Relaxed structures from a DFT study of these cases:
- a large monolayer island on the (100) surface of Cu (Fm-3m); unreconstructed
- the step along [010] on the (100) surface of Cu (Fm-3m); unreconstructed, one layer high
- the step along [011] on the (100) surface of Cu (Fm-3m); unreconstructed, one layer high

They can include metastable forms, forms that only their symmetry keeps from distorting, and reference structures, such as a clean host or a free molecule. Many lattices were held, and may come from another functional.

A slab (30 Cu atoms), relaxed in PBEsol:
30
Lattice="3.5695 0 0 0 5.6439 0 0 0 28.4" pbc="T T F"
Cu 0.892 3.725 6.152
Cu 2.677 5.374 6.654
Cu 0.892 1.413 7.12
Cu 2.677 3.077 7.664
Cu 0.892 4.83 8.292
Cu 2.677 0.885 8.839
Cu 0.892 2.561 9.396
Cu 2.677 4.244 9.959
Cu 0.892 0.297 10.533
Cu 2.677 1.989 11.095
Cu 0.892 3.677 11.66
Cu 2.677 5.367 12.223
Cu 0.892 1.415 12.79
Cu 2.677 3.108 13.356
Cu 0.892 4.801 13.917
Cu 2.677 0.843 14.483
Cu 0.892 2.536 15.044
Cu 2.677 4.229 15.61
Cu 0.892 0.277 16.177
Cu 2.677 1.966 16.74
Cu 0.892 3.655 17.305
Cu 2.677 5.347 17.867
Cu 0.892 1.4 18.441
Cu 2.677 3.083 19.004
Cu 0.892 4.759 19.561
Cu 2.677 0.814 20.108
Cu 0.892 2.567 20.736
Cu 2.677 4.231 21.28
Cu 0.892 0.27 21.746
Cu 2.677 1.919 22.248

A slab (4 Cu atoms), relaxed in PBEsol:
4
Lattice="2.524 0 0 0 2.524 0 0 0 17.4" pbc="T T F"
Cu 0 0 6.064
Cu 1.262 1.262 7.799
Cu 0 0 9.601
Cu 1.262 1.262 11.336

A slab (5 Cu atoms), relaxed in PBEsol:
5
Lattice="2.524 0 0 0 2.524 0 0 0 19.1" pbc="T T F"
Cu 0 0 6.027
Cu 1.262 1.262 7.756
Cu 0 0 9.55
Cu 1.262 1.262 11.344
Cu 0 0 13.073

A slab (6 Cu atoms), relaxed in PBEsol:
6
Lattice="2.524 0 0 0 2.524 0 0 0 20.9" pbc="T T F"
Cu 0 0 6.032
Cu 1.262 1.262 7.764
Cu 0 0 9.555
Cu 1.262 1.262 11.345
Cu 0 0 13.136
Cu 1.262 1.262 14.868

A slab (7 Cu atoms), relaxed in PBEsol:
7
Lattice="2.524 0 0 0 2.524 0 0 0 22.7" pbc="T T F"
Cu 0 0 6.038
Cu 1.262 1.262 7.769
Cu 0 0 9.561
Cu 1.262 1.262 11.35
Cu 0 0 13.139
Cu 1.262 1.262 14.931
Cu 0 0 16.662

A slab (8 Cu atoms), relaxed in PBEsol:
8
Lattice="2.524 0 0 0 2.524 0 0 0 24.5" pbc="T T F"
Cu 0 0 6.047
Cu 1.262 1.262 7.779
Cu 0 0 9.57
Cu 1.262 1.262 11.358
Cu 0 0 13.142
Cu 1.262 1.262 14.93
Cu 0 0 16.721
Cu 1.262 1.262 18.453

A slab (9 Cu atoms), relaxed in PBEsol:
9
Lattice="2.524 0 0 0 2.524 0 0 0 26.3" pbc="T T F"
Cu 0 0 6.044
Cu 1.262 1.262 7.778
Cu 0 0 9.572
Cu 1.262 1.262 11.362
Cu 0 0 13.15
Cu 1.262 1.262 14.938
Cu 0 0 16.728
Cu 1.262 1.262 18.522
Cu 0 0 20.256

A slab (10 Cu atoms), relaxed in PBEsol:
10
Lattice="2.524 0 0 0 2.524 0 0 0 28.1" pbc="T T F"
Cu 0 0 6.06
Cu 1.262 1.262 7.792
Cu 0 0 9.585
Cu 1.262 1.262 11.372
Cu 0 0 13.157
Cu 1.262 1.262 14.943
Cu 0 0 16.728
Cu 1.262 1.262 18.515
Cu 0 0 20.308
Cu 1.262 1.262 22.04

A slab (11 Cu atoms), relaxed in PBEsol:
11
Lattice="2.524 0 0 0 2.524 0 0 0 29.8" pbc="T T F"
Cu 0 0 6.013
Cu 1.262 1.262 7.746
Cu 0 0 9.538
Cu 1.262 1.262 11.327
Cu 0 0 13.114
Cu 1.262 1.262 14.9
Cu 0 0 16.686
Cu 1.262 1.262 18.473
Cu 0 0 20.262
Cu 1.262 1.262 22.054
Cu 0 0 23.787

A slab (12 Cu atoms), relaxed in PBEsol:
12
Lattice="2.524 0 0 0 2.524 0 0 0 31.6" pbc="T T F"
Cu 0 0 6.023
Cu 1.262 1.262 7.754
Cu 0 0 9.548
Cu 1.262 1.262 11.336
Cu 0 0 13.122
Cu 1.262 1.262 14.908
Cu 0 0 16.692
Cu 1.262 1.262 18.478
Cu 0 0 20.264
Cu 1.262 1.262 22.052
Cu 0 0 23.846
Cu 1.262 1.262 25.577

A slab (13 Cu atoms), relaxed in PBEsol:
13
Lattice="2.524 0 0 0 2.524 0 0 0 33.4" pbc="T T F"
Cu 0 0 6.031
Cu 1.262 1.262 7.763
Cu 0 0 9.556
Cu 1.262 1.262 11.344
Cu 0 0 13.13
Cu 1.262 1.262 14.916
Cu 0 0 16.7
Cu 1.262 1.262 18.484
Cu 0 0 20.27
Cu 1.262 1.262 22.056
Cu 0 0 23.844
Cu 1.262 1.262 25.637
Cu 0 0 27.369

A slab (14 Cu atoms), relaxed in PBEsol:
14
Lattice="2.524 0 0 0 2.524 0 0 0 35.2" pbc="T T F"
Cu 0 0 6.04
Cu 1.262 1.262 7.772
Cu 0 0 9.563
Cu 1.262 1.262 11.351
Cu 0 0 13.136
Cu 1.262 1.262 14.922
Cu 0 0 16.707
Cu 1.262 1.262 18.493
Cu 0 0 20.278
Cu 1.262 1.262 22.064
Cu 0 0 23.849
Cu 1.262 1.262 25.637
Cu 0 0 27.428
Cu 1.262 1.262 29.16

A slab (15 Cu atoms), relaxed in PBEsol:
15
Lattice="2.524 0 0 0 2.524 0 0 0 37" pbc="T T F"
Cu 0 0 6.045
Cu 1.262 1.262 7.777
Cu 0 0 9.57
Cu 1.262 1.262 11.357
Cu 0 0 13.143
Cu 1.262 1.262 14.929
Cu 0 0 16.714
Cu 1.262 1.262 18.5
Cu 0 0 20.286
Cu 1.262 1.262 22.071
Cu 0 0 23.857
Cu 1.262 1.262 25.643
Cu 0 0 27.43
Cu 1.262 1.262 29.223
Cu 0 0 30.955

A slab (22 Cu atoms), relaxed in PBEsol:
22
Lattice="3.5695 0 0 0 5.6439 0 0 0 23.9" pbc="T T F"
Cu 0.892 4.839 6.161
Cu 2.677 0.844 6.666
Cu 0.892 2.529 7.145
Cu 2.677 4.197 7.676
Cu 0.892 0.302 8.301
Cu 2.677 2.002 8.854
Cu 0.892 3.682 9.404
Cu 2.677 5.362 9.968
Cu 0.892 1.416 10.542
Cu 2.677 3.108 11.104
Cu 0.892 4.8 11.667
Cu 2.677 0.844 12.233
Cu 0.892 2.535 12.796
Cu 2.677 4.228 13.358
Cu 0.892 0.282 13.932
Cu 2.677 1.962 14.496
Cu 0.892 3.642 15.046
Cu 2.677 5.342 15.599
Cu 0.892 1.447 16.224
Cu 2.677 3.114 16.755
Cu 0.892 4.8 17.234
Cu 2.677 0.805 17.739

A slab (40 Cu atoms), relaxed in PBEsol:
40
Lattice="3.5695 0 0 1.7848 7.3587 0 0 0 28.9" pbc="T T F"
Cu 0.892 3.078 6.139
Cu 2.677 4.764 6.529
Cu 4.462 6.476 6.927
Cu 0.892 0.839 7.281
Cu 2.677 2.545 7.699
Cu 4.462 4.328 8.198
Cu 2.677 6.076 8.616
Cu 2.677 0.439 9.028
Cu 0.892 2.155 9.459
Cu 2.677 3.882 9.903
Cu 4.462 5.62 10.342
Cu 2.677 7.354 10.771
Cu 2.677 1.723 11.2
Cu 0.892 3.455 11.636
Cu 2.677 5.189 12.07
Cu 4.462 6.922 12.501
Cu 0.892 1.296 12.935
Cu 2.677 3.03 13.364
Cu 4.462 4.762 13.802
Cu 2.677 6.493 14.235
Cu 2.677 0.866 14.665
Cu 0.892 2.596 15.098
Cu 2.677 4.329 15.536
Cu 4.462 6.063 15.965
Cu 0.892 0.436 16.399
Cu 2.677 2.17 16.83
Cu 4.462 3.904 17.264
Cu 2.677 5.636 17.7
Cu 2.677 0.005 18.129
Cu 0.892 1.739 18.558
Cu 2.677 3.477 18.997
Cu 4.462 5.203 19.441
Cu 2.677 6.92 19.872
Cu 2.677 1.283 20.284
Cu 0.892 3.031 20.702
Cu 2.677 4.814 21.201
Cu 4.462 6.52 21.619
Cu 0.892 0.883 21.973
Cu 2.677 2.595 22.371
Cu 4.462 4.281 22.761

A slab (29 Cu atoms), relaxed in PBEsol:
29
Lattice="3.5695 0 0 1.7848 7.3587 0 0 0 24.1" pbc="T T F"
Cu 3.569 5.247 6.124
Cu 1.785 6.931 6.519
Cu 1.785 1.285 6.906
Cu 3.57 3.007 7.255
Cu 1.785 4.712 7.679
Cu 3.57 6.5 8.18
Cu 3.57 0.892 8.601
Cu 1.785 2.607 9.008
Cu 3.57 4.322 9.436
Cu 1.785 6.053 9.882
Cu 1.785 0.432 10.326
Cu 3.57 2.166 10.758
Cu 1.785 3.891 11.174
Cu 3.57 5.62 11.613
Cu 0 0 12.05
Cu 1.785 1.738 12.487
Cu 3.57 3.468 12.926
Cu 1.785 5.192 13.342
Cu 3.569 6.926 13.774
Cu 3.57 1.306 14.218
Cu 1.785 3.036 14.664
Cu 3.57 4.752 15.092
Cu 1.785 6.466 15.499
Cu 1.785 0.859 15.92
Cu 3.57 2.647 16.421
Cu 1.785 4.352 16.845
Cu 3.57 6.074 17.194
Cu 3.57 0.428 17.581
Cu 1.785 2.112 17.976

A slab (50 Cu atoms), relaxed in PBEsol:
50
Lattice="3.5695 0 0 0 9.1005 0 0 0 29.2" pbc="T T F"
Cu 0.892 2.696 6.156
Cu 2.677 4.4 6.467
Cu 0.892 6.126 6.785
Cu 2.677 7.864 7.107
Cu 0.892 0.511 7.393
Cu 2.677 2.231 7.732
Cu 0.892 4.039 8.152
Cu 2.677 5.802 8.496
Cu 0.892 7.551 8.818
Cu 2.677 0.186 9.15
Cu 0.892 1.927 9.514
Cu 2.677 3.673 9.874
Cu 0.892 5.437 10.237
Cu 2.677 7.188 10.584
Cu 0.892 8.928 10.924
Cu 2.677 1.568 11.265
Cu 0.892 3.324 11.629
Cu 2.677 5.075 11.982
Cu 0.892 6.826 12.335
Cu 2.677 8.576 12.678
Cu 0.892 1.222 13.021
Cu 2.677 2.97 13.367
Cu 0.892 4.725 13.726
Cu 2.677 6.477 14.081
Cu 0.892 8.226 14.424
Cu 2.677 0.875 14.776
Cu 0.892 2.623 15.119
Cu 2.677 4.375 15.474
Cu 0.892 6.13 15.833
Cu 2.677 7.878 16.179
Cu 0.892 0.524 16.522
Cu 2.677 2.275 16.865
Cu 0.892 4.026 17.218
Cu 2.677 5.776 17.571
Cu 0.892 7.532 17.935
Cu 2.677 0.172 18.276
Cu 0.892 1.913 18.616
Cu 2.677 3.664 18.963
Cu 0.892 5.427 19.326
Cu 2.677 7.173 19.686
Cu 0.892 8.914 20.05
Cu 2.677 1.549 20.382
Cu 0.892 3.299 20.704
Cu 2.677 5.061 21.048
Cu 0.892 6.869 21.468
Cu 2.677 8.59 21.807
Cu 0.892 1.237 22.093
Cu 2.677 2.975 22.415
Cu 0.892 4.701 22.733
Cu 2.677 6.404 23.044

A slab (36 Cu atoms), relaxed in PBEsol:
36
Lattice="3.5695 0 0 0 9.1005 0 0 0 24.3" pbc="T T F"
Cu 2.677 5.837 6.148
Cu 0.892 7.545 6.46
Cu 2.677 0.179 6.779
Cu 0.892 1.917 7.097
Cu 2.677 3.653 7.381
Cu 0.892 5.375 7.723
Cu 2.677 7.189 8.142
Cu 0.892 8.953 8.486
Cu 2.677 1.603 8.813
Cu 0.892 3.336 9.148
Cu 2.677 5.072 9.505
Cu 0.892 6.823 9.867
Cu 2.677 8.588 10.23
Cu 0.892 1.24 10.582
Cu 2.677 2.982 10.929
Cu 0.892 4.72 11.265
Cu 2.677 6.473 11.619
Cu 0.892 8.223 11.972
Cu 2.677 0.877 12.328
Cu 0.892 2.628 12.681
Cu 2.677 4.381 13.035
Cu 0.892 6.119 13.371
Cu 2.677 7.86 13.718
Cu 0.892 0.513 14.07
Cu 2.677 2.278 14.433
Cu 0.892 4.029 14.795
Cu 2.677 5.764 15.152
Cu 0.892 7.498 15.487
Cu 2.677 0.148 15.814
Cu 0.892 1.912 16.158
Cu 2.677 3.726 16.577
Cu 0.892 5.448 16.919
Cu 2.677 7.183 17.203
Cu 0.892 8.922 17.521
Cu 2.677 1.556 17.84
Cu 0.892 3.263 18.152

A slab (71 Cu atoms), relaxed in PBEsol:
71
Lattice="3.5695 0 0 0 12.6201 0 0 0 29.7" pbc="T T F"
Cu 1.785 1.333 6.142
Cu 0 3.05 6.358
Cu 1.785 4.797 6.587
Cu 0 6.556 6.824
Cu 1.785 8.319 7.065
Cu 0 10.077 7.301
Cu 1.785 11.835 7.492
Cu 0 0.955 7.744
Cu 1.785 2.782 8.061
Cu 0 4.559 8.309
Cu 1.785 6.321 8.543
Cu 0 8.082 8.784
Cu 1.785 9.851 9.02
Cu 0 11.605 9.266
Cu 1.785 0.743 9.531
Cu 0 2.512 9.802
Cu 1.785 4.293 10.063
Cu 0 6.069 10.318
Cu 1.785 7.833 10.559
Cu 0 9.592 10.803
Cu 1.785 11.35 11.051
Cu 0 0.491 11.3
Cu 1.785 2.263 11.564
Cu 0 4.037 11.823
Cu 1.785 5.809 12.077
Cu 0 7.58 12.334
Cu 1.785 9.345 12.582
Cu 0 11.106 12.829
Cu 1.785 0.247 13.075
Cu 0 2.011 13.324
Cu 1.785 3.782 13.583
Cu 0 5.552 13.839
Cu 1.785 7.322 14.092
Cu 0 9.092 14.35
Cu 1.785 10.857 14.601
Cu 0 0 14.85
Cu 1.785 1.763 15.099
Cu 0 3.528 15.35
Cu 1.785 5.298 15.608
Cu 0 7.068 15.861
Cu 1.785 8.838 16.117
Cu 0 10.609 16.376
Cu 1.785 12.373 16.625
Cu 0 1.514 16.871
Cu 1.785 3.275 17.118
Cu 0 5.04 17.366
Cu 1.785 6.811 17.623
Cu 0 8.583 17.877
Cu 1.785 10.357 18.136
Cu 0 12.129 18.4
Cu 1.785 1.27 18.649
Cu 0 3.028 18.897
Cu 1.785 4.787 19.141
Cu 0 6.551 19.382
Cu 1.785 8.327 19.637
Cu 0 10.108 19.898
Cu 1.785 11.877 20.169
Cu 0 1.015 20.434
Cu 1.785 2.769 20.68
Cu 0 4.538 20.916
Cu 1.785 6.299 21.157
Cu 0 8.061 21.391
Cu 1.785 9.838 21.639
Cu 0 11.665 21.956
Cu 1.785 0.786 22.208
Cu 0 2.543 22.399
Cu 1.785 4.301 22.635
Cu 0 6.064 22.876
Cu 1.785 7.823 23.113
Cu 0 9.571 23.342
Cu 1.785 11.287 23.558

A slab (51 Cu atoms), relaxed in PBEsol:
51
Lattice="3.5695 0 0 0 12.6201 0 0 0 24.6" pbc="T T F"
Cu 1.785 6.376 6.121
Cu 0 8.095 6.337
Cu 1.785 9.847 6.563
Cu 0 11.608 6.797
Cu 1.785 0.753 7.038
Cu 0 2.509 7.274
Cu 1.785 4.261 7.474
Cu 0 5.999 7.721
Cu 1.785 7.829 8.037
Cu 0 9.609 8.282
Cu 1.785 11.37 8.514
Cu 0 0.513 8.755
Cu 1.785 2.279 8.996
Cu 0 4.035 9.244
Cu 1.785 5.794 9.514
Cu 0 7.561 9.776
Cu 1.785 9.342 10.038
Cu 0 11.116 10.288
Cu 1.785 0.26 10.535
Cu 0 2.02 10.779
Cu 1.785 3.78 11.03
Cu 0 5.545 11.287
Cu 1.785 7.317 11.547
Cu 0 9.088 11.799
Cu 1.785 10.854 12.047
Cu 0 0 12.3
Cu 1.785 1.766 12.553
Cu 0 3.532 12.801
Cu 1.785 5.303 13.053
Cu 0 7.075 13.313
Cu 1.785 8.84 13.57
Cu 0 10.6 13.821
Cu 1.785 12.36 14.065
Cu 0 1.504 14.312
Cu 1.785 3.278 14.562
Cu 0 5.059 14.824
Cu 1.785 6.826 15.086
Cu 0 8.585 15.356
Cu 1.785 10.341 15.604
Cu 0 12.107 15.845
Cu 1.785 1.25 16.086
Cu 0 3.011 16.318
Cu 1.785 4.791 16.563
Cu 0 6.621 16.879
Cu 1.785 8.359 17.126
Cu 0 10.111 17.326
Cu 1.785 11.867 17.562
Cu 0 1.012 17.803
Cu 1.785 2.773 18.037
Cu 0 4.525 18.263
Cu 1.785 6.244 18.479

A slab (15 Cu atoms), relaxed in PBEsol:
15
Lattice="2.524 0 0 1.262 4.1856 0 0 0 27.1" pbc="T T F"
Cu 2.524 0.756 6.13
Cu 2.524 3.039 7.051
Cu 1.262 1.165 8.178
Cu 1.262 3.434 9.239
Cu 2.524 1.527 10.315
Cu 2.524 3.805 11.395
Cu 1.262 1.901 12.472
Cu 0 0 13.55
Cu 2.524 2.285 14.628
Cu 1.262 0.381 15.705
Cu 1.262 2.658 16.785
Cu 2.524 0.751 17.861
Cu 2.524 3.02 18.922
Cu 1.262 1.147 20.049
Cu 1.262 3.43 20.97

A slab (11 Cu atoms), relaxed in PBEsol:
11
Lattice="2.524 0 0 1.262 4.1856 0 0 0 22.8" pbc="T T F"
Cu 1.262 1.14 6.12
Cu 1.262 3.423 7.047
Cu 2.524 1.543 8.174
Cu 2.524 3.81 9.236
Cu 1.262 1.905 10.321
Cu 0 0 11.4
Cu 2.524 2.281 12.479
Cu 1.262 0.375 13.564
Cu 1.262 2.643 14.626
Cu 2.524 0.763 15.753
Cu 2.524 3.046 16.68

A slab (25 Cu atoms), relaxed in PBEsol:
25
Lattice="2.524 0 0 1.262 6.5576 0 0 0 28.5" pbc="T T F"
Cu 1.262 3.663 6.129
Cu 1.262 6.065 6.741
Cu 2.524 1.915 7.335
Cu 2.524 4.375 8.089
Cu 1.262 0.26 8.748
Cu 1.262 2.665 9.443
Cu 1.262 5.1 10.137
Cu 2.524 0.966 10.817
Cu 2.524 3.394 11.509
Cu 2.524 5.824 12.197
Cu 1.262 1.698 12.879
Cu 1.262 4.128 13.567
Cu 0 0 14.25
Cu 2.524 2.429 14.933
Cu 2.524 4.859 15.621
Cu 1.262 0.733 16.303
Cu 1.262 3.163 16.991
Cu 1.262 5.592 17.683
Cu 2.524 1.458 18.363
Cu 2.524 3.892 19.057
Cu 2.524 6.297 19.752
Cu 1.262 2.183 20.411
Cu 1.262 4.643 21.165
Cu 2.524 0.493 21.759
Cu 2.524 2.895 22.371

A slab (18 Cu atoms), relaxed in PBEsol:
18
Lattice="2.524 0 0 1.262 6.5576 0 0 0 23.7" pbc="T T F"
Cu 2.524 5.613 6.128
Cu 1.262 1.453 6.738
Cu 1.262 3.859 7.327
Cu 1.262 6.322 8.088
Cu 2.524 2.207 8.746
Cu 2.524 4.612 9.436
Cu 1.262 0.489 10.133
Cu 1.262 2.913 10.816
Cu 1.262 5.342 11.504
Cu 2.524 1.216 12.196
Cu 2.524 3.644 12.884
Cu 2.524 6.068 13.567
Cu 1.262 1.945 14.264
Cu 1.262 4.35 14.954
Cu 2.524 0.235 15.612
Cu 2.524 2.699 16.373
Cu 2.524 5.105 16.962
Cu 1.262 0.945 17.572

A slab (35 Cu atoms), relaxed in PBEsol:
35
Lattice="2.524 0 0 1.262 9.0125 0 0 0 29" pbc="T T F"
Cu 1.262 3.043 6.128
Cu 1.262 5.485 6.559
Cu 1.262 7.929 7.032
Cu 2.524 1.377 7.443
Cu 2.524 3.893 8.025
Cu 2.524 6.371 8.503
Cu 2.524 8.851 8.971
Cu 1.262 2.288 9.489
Cu 1.262 4.774 10.008
Cu 1.262 7.252 10.496
Cu 2.524 0.703 10.987
Cu 2.524 3.179 11.495
Cu 2.524 5.662 12.002
Cu 2.524 8.132 12.498
Cu 1.262 1.589 12.99
Cu 1.262 4.066 13.494
Cu 1.262 6.54 14.003
Cu 0 0 14.5
Cu 2.524 2.473 14.997
Cu 2.524 4.946 15.506
Cu 2.524 7.424 16.01
Cu 1.262 0.881 16.502
Cu 1.262 3.351 16.998
Cu 1.262 5.834 17.505
Cu 1.262 8.31 18.013
Cu 2.524 1.76 18.504
Cu 2.524 4.238 18.992
Cu 2.524 6.725 19.511
Cu 1.262 0.162 20.029
Cu 1.262 2.642 20.497
Cu 1.262 5.119 20.975
Cu 1.262 7.636 21.557
Cu 2.524 1.083 21.968
Cu 2.524 3.528 22.441
Cu 2.524 5.97 22.872

A slab (25 Cu atoms), relaxed in PBEsol:
25
Lattice="2.524 0 0 1.262 9.0125 0 0 0 24" pbc="T T F"
Cu 2.524 6.403 6.12
Cu 2.524 8.846 6.558
Cu 1.262 2.279 7.028
Cu 1.262 4.737 7.438
Cu 1.262 7.253 8.019
Cu 2.524 0.72 8.502
Cu 2.524 3.198 8.974
Cu 2.524 5.645 9.49
Cu 2.524 8.131 10.006
Cu 1.262 1.599 10.502
Cu 1.262 4.063 10.997
Cu 1.262 6.534 11.497
Cu 0 0 12
Cu 2.524 2.478 12.503
Cu 2.524 4.95 13.003
Cu 2.524 7.414 13.498
Cu 1.262 0.882 13.994
Cu 1.262 3.368 14.51
Cu 1.262 5.814 15.026
Cu 1.262 8.293 15.498
Cu 2.524 1.76 15.981
Cu 2.524 4.275 16.562
Cu 2.524 6.734 16.972
Cu 1.262 0.166 17.442
Cu 1.262 2.61 17.88

A slab (55 Cu atoms), relaxed in PBEsol:
55
Lattice="2.524 0 0 1.262 13.9964 0 0 0 29.4" pbc="T T F"
Cu 1.262 2.438 6.134
Cu 1.262 4.91 6.411
Cu 1.262 7.392 6.722
Cu 1.262 9.883 7.032
Cu 1.262 12.376 7.332
Cu 2.524 0.866 7.562
Cu 2.524 3.416 7.972
Cu 2.524 5.923 8.287
Cu 2.524 8.422 8.597
Cu 2.524 10.924 8.904
Cu 2.524 13.436 9.198
Cu 1.262 1.92 9.544
Cu 1.262 4.437 9.892
Cu 1.262 6.948 10.217
Cu 1.262 9.452 10.528
Cu 1.262 11.954 10.833
Cu 2.524 0.446 11.146
Cu 2.524 2.949 11.479
Cu 2.524 5.464 11.815
Cu 2.524 7.976 12.141
Cu 2.524 10.48 12.454
Cu 2.524 12.975 12.768
Cu 1.262 1.474 13.079
Cu 1.262 3.979 13.405
Cu 1.262 6.488 13.735
Cu 1.262 8.997 14.063
Cu 1.262 11.5 14.388
Cu 0 0 14.7
Cu 2.524 2.497 15.012
Cu 2.524 4.999 15.337
Cu 2.524 7.508 15.665
Cu 2.524 10.017 15.995
Cu 2.524 12.522 16.321
Cu 1.262 1.022 16.632
Cu 1.262 3.516 16.946
Cu 1.262 6.021 17.259
Cu 1.262 8.533 17.585
Cu 1.262 11.047 17.921
Cu 1.262 13.55 18.254
Cu 2.524 2.042 18.567
Cu 2.524 4.544 18.872
Cu 2.524 7.049 19.183
Cu 2.524 9.559 19.508
Cu 2.524 12.076 19.856
Cu 1.262 0.561 20.202
Cu 1.262 3.072 20.496
Cu 1.262 5.575 20.803
Cu 1.262 8.074 21.113
Cu 1.262 10.58 21.428
Cu 1.262 13.13 21.838
Cu 2.524 1.62 22.068
Cu 2.524 4.113 22.368
Cu 2.524 6.604 22.678
Cu 2.524 9.086 22.989
Cu 2.524 11.558 23.266

A slab (40 Cu atoms), relaxed in PBEsol:
40
Lattice="2.524 0 0 1.262 13.9964 0 0 0 24.6" pbc="T T F"
Cu 2.524 7.216 6.15
Cu 2.524 9.692 6.419
Cu 2.524 12.176 6.734
Cu 1.262 0.673 7.053
Cu 1.262 3.169 7.358
Cu 1.262 5.652 7.589
Cu 1.262 8.2 7.985
Cu 1.262 10.703 8.298
Cu 1.262 13.201 8.61
Cu 2.524 1.711 8.923
Cu 2.524 4.225 9.223
Cu 2.524 6.707 9.564
Cu 2.524 9.216 9.903
Cu 2.524 11.721 10.225
Cu 1.262 0.228 10.539
Cu 1.262 2.737 10.851
Cu 1.262 5.231 11.168
Cu 1.262 7.734 11.502
Cu 1.262 10.238 11.824
Cu 1.262 12.742 12.146
Cu 2.524 1.254 12.454
Cu 2.524 3.759 12.776
Cu 2.524 6.262 13.098
Cu 2.524 8.765 13.432
Cu 2.524 11.26 13.749
Cu 2.524 13.768 14.061
Cu 1.262 2.276 14.375
Cu 1.262 4.781 14.697
Cu 1.262 7.29 15.036
Cu 1.262 9.771 15.377
Cu 1.262 12.286 15.677
Cu 2.524 0.795 15.99
Cu 2.524 3.294 16.302
Cu 2.524 5.796 16.615
Cu 2.524 8.345 17.011
Cu 2.524 10.828 17.242
Cu 2.524 13.323 17.547
Cu 1.262 1.82 17.866
Cu 1.262 4.305 18.181
Cu 1.262 6.78 18.45
